Relaxed structures: Fm-3m Co(100) on R-3m NaYS2(10-14)

10 cells of Co(100) on 2 of NaYS2(10-14), with [021] along [1-210]; the film is strained by +2.1% and +1.1% in the plane and −1.7% along its normal. The learned potential PET-MAD placed the film on the substrate, for up to three pairs of terminations. DFT then relaxed up to 6 Å on each side of the interface, with the rest of the substrate held and the rest of the film rigid, and the same atoms of each slab alone.

The interface (Co70Na14S28Y14), relaxed in r2SCAN+rVV10:
126
Lattice="7.9174 0 0 0 7.9919 0 0 0 43.2" pbc="T T F"
S 1.982 6.346 6.861
S 5.941 6.346 6.861
Na 0.003 4.247 6.982
Na 3.962 4.247 6.982
Y 0.002 0.126 7.145
Y 3.96 0.126 7.145
S 1.98 2.053 7.06
S 5.938 2.053 7.06
S 0 0.292 9.785
S 3.959 0.292 9.785
Y 1.979 2.21 9.79
Y 5.938 2.21 9.79
Na 1.978 6.169 9.779
Na 5.936 6.169 9.779
S 3.958 4.085 9.88
S 7.916 4.085 9.88
Na 0 0.148 12.622
Na 3.959 0.148 12.622
S 1.979 2.248 12.551
S 5.938 2.248 12.551
Y 0 4.144 12.622
Y 3.959 4.144 12.622
S 1.979 6.041 12.693
S 5.938 6.041 12.693
Na 1.979 2.109 15.434
Na 5.938 2.109 15.434
S 0 4.208 15.363
S 3.959 4.208 15.363
Y 1.979 6.105 15.434
Y 5.938 6.105 15.434
S 0 0.01 15.505
S 3.959 0.01 15.505
Y 0 0.074 18.246
Y 3.959 0.074 18.246
Na 0 4.07 18.246
Na 3.959 4.07 18.246
S 1.979 6.169 18.175
S 5.938 6.169 18.175
S 1.979 1.971 18.317
S 5.938 1.971 18.317
S 3.961 0.138 20.932
S 0 0.136 20.956
Y 1.976 2.043 21.042
Y 5.945 2.048 21.043
Na 1.977 6.009 21.018
Na 5.94 6.015 21.02
S 0.002 3.919 21.08
S 3.959 3.922 21.061
Na 0.004 7.939 23.633
Na 3.952 7.94 23.58
S 1.999 2.038 23.813
S 5.929 2.063 23.817
Y 3.961 4.028 23.767
Y 7.913 4.041 23.843
S 1.992 5.925 23.938
S 5.918 5.957 23.936
Co 3.12 2.308 26.048
Co 6.295 0.76 26.076
Co 0.794 1.616 26.071
Co 5.608 3.096 26.056
Co 2.307 4.79 26.078
Co 4.799 5.592 26.085
Co 7.122 6.281 26.076
Co 1.633 7.135 26.066
Co 3.962 7.944 26.302
Co 0 3.933 26.389
Co 3.961 3.943 27.699
Co 0.006 7.941 27.719
Co 2.331 0.755 27.8
Co 4.743 1.586 27.798
Co 7.114 2.289 27.83
Co 1.634 3.139 27.825
Co 6.291 4.752 27.825
Co 0.8 5.601 27.83
Co 3.172 6.311 27.804
Co 5.59 7.143 27.811
Co 6.336 0.733 29.519
Co 0.783 1.541 29.518
Co 3.18 2.352 29.516
Co 5.533 3.155 29.511
Co 0.002 3.946 29.504
Co 2.386 4.738 29.51
Co 4.74 5.541 29.513
Co 7.139 6.35 29.516
Co 1.584 7.162 29.517
Co 3.96 7.945 29.501
Co 2.377 0.75 31.232
Co 4.752 1.549 31.232
Co 7.127 2.348 31.232
Co 1.585 3.147 31.232
Co 3.96 3.946 31.232
Co 6.335 4.746 31.232
Co 0.793 5.545 31.232
Co 3.169 6.344 31.232
Co 5.544 7.143 31.232
Co 0.002 7.942 31.232
Co 6.335 0.75 32.953
Co 0.793 1.549 32.953
Co 3.169 2.348 32.953
Co 5.544 3.147 32.953
Co 0.002 3.946 32.953
Co 2.377 4.746 32.953
Co 4.752 5.545 32.953
Co 7.127 6.344 32.953
Co 1.585 7.143 32.953
Co 3.96 7.942 32.953
Co 2.377 0.75 34.673
Co 4.752 1.549 34.673
Co 7.127 2.348 34.673
Co 1.585 3.147 34.673
Co 3.96 3.946 34.673
Co 6.335 4.746 34.673
Co 0.793 5.545 34.673
Co 3.169 6.344 34.673
Co 5.544 7.143 34.673
Co 0.002 7.942 34.673
Co 6.335 0.75 36.394
Co 0.793 1.549 36.394
Co 3.169 2.348 36.394
Co 5.544 3.147 36.394
Co 0.002 3.946 36.394
Co 2.377 4.746 36.394
Co 4.752 5.545 36.394
Co 7.127 6.344 36.394
Co 1.585 7.143 36.394
Co 3.96 7.942 36.394

The strained slab of Fm-3m Co(100) alone (Co70), relaxed in r2SCAN+rVV10:
70
Lattice="7.9174 0 0 0 7.9919 0 0 0 24" pbc="T T F"
Co 6.337 0.752 6.858
Co 0.795 1.552 6.858
Co 3.17 2.351 6.858
Co 5.545 3.15 6.858
Co 0.003 3.949 6.858
Co 2.378 4.748 6.858
Co 4.753 5.548 6.858
Co 7.129 6.347 6.858
Co 1.586 7.146 6.858
Co 3.962 7.945 6.858
Co 2.378 0.752 8.538
Co 4.753 1.552 8.538
Co 7.129 2.351 8.538
Co 1.586 3.15 8.538
Co 3.962 3.949 8.538
Co 6.337 4.748 8.538
Co 0.795 5.548 8.538
Co 3.17 6.347 8.538
Co 5.545 7.146 8.538
Co 0.003 7.945 8.538
Co 6.337 0.752 10.268
Co 0.795 1.552 10.268
Co 3.17 2.351 10.268
Co 5.545 3.15 10.268
Co 0.003 3.949 10.268
Co 2.378 4.748 10.268
Co 4.753 5.548 10.268
Co 7.129 6.347 10.268
Co 1.586 7.146 10.268
Co 3.962 7.945 10.268
Co 2.378 0.752 12
Co 4.753 1.552 12
Co 7.129 2.351 12
Co 1.586 3.15 12
Co 3.962 3.949 12
Co 6.337 4.748 12
Co 0.795 5.548 12
Co 3.17 6.347 12
Co 5.545 7.146 12
Co 0.003 7.945 12
Co 6.337 0.752 13.721
Co 0.795 1.552 13.721
Co 3.17 2.351 13.721
Co 5.545 3.15 13.721
Co 0.003 3.949 13.721
Co 2.378 4.748 13.721
Co 4.753 5.548 13.721
Co 7.129 6.347 13.721
Co 1.586 7.146 13.721
Co 3.962 7.945 13.721
Co 2.378 0.752 15.442
Co 4.753 1.552 15.442
Co 7.129 2.351 15.442
Co 1.586 3.15 15.442
Co 3.962 3.949 15.442
Co 6.337 4.748 15.442
Co 0.795 5.548 15.442
Co 3.17 6.347 15.442
Co 5.545 7.146 15.442
Co 0.003 7.945 15.442
Co 6.337 0.752 17.162
Co 0.795 1.552 17.162
Co 3.17 2.351 17.162
Co 5.545 3.15 17.162
Co 0.003 3.949 17.162
Co 2.378 4.748 17.162
Co 4.753 5.548 17.162
Co 7.129 6.347 17.162
Co 1.586 7.146 17.162
Co 3.962 7.945 17.162
